Relaxed structures: Zn4As2S

In Zn4As2S, every As atom was replaced by P or Bi. Each began in the structure of Zn4As2S, and the atoms and the lattice relaxed within its symmetry.

Zn4P2S (P4/mmm), held on the lattice of Zn4As2S, relaxed in PBE (VASP):
{"group": "P4/mmm", "cell": {"a": 5.2, "c": 5.139}, "sites": [["P", "2e", 0, 0.5, 0.5], ["S", "1c", 0.5, 0.5, 0], ["Zn", "1b", 0, 0, 0.5], ["Zn", "1d", 0.5, 0.5, 0.5], ["Zn", "2f", 0, 0.5, 0]]}
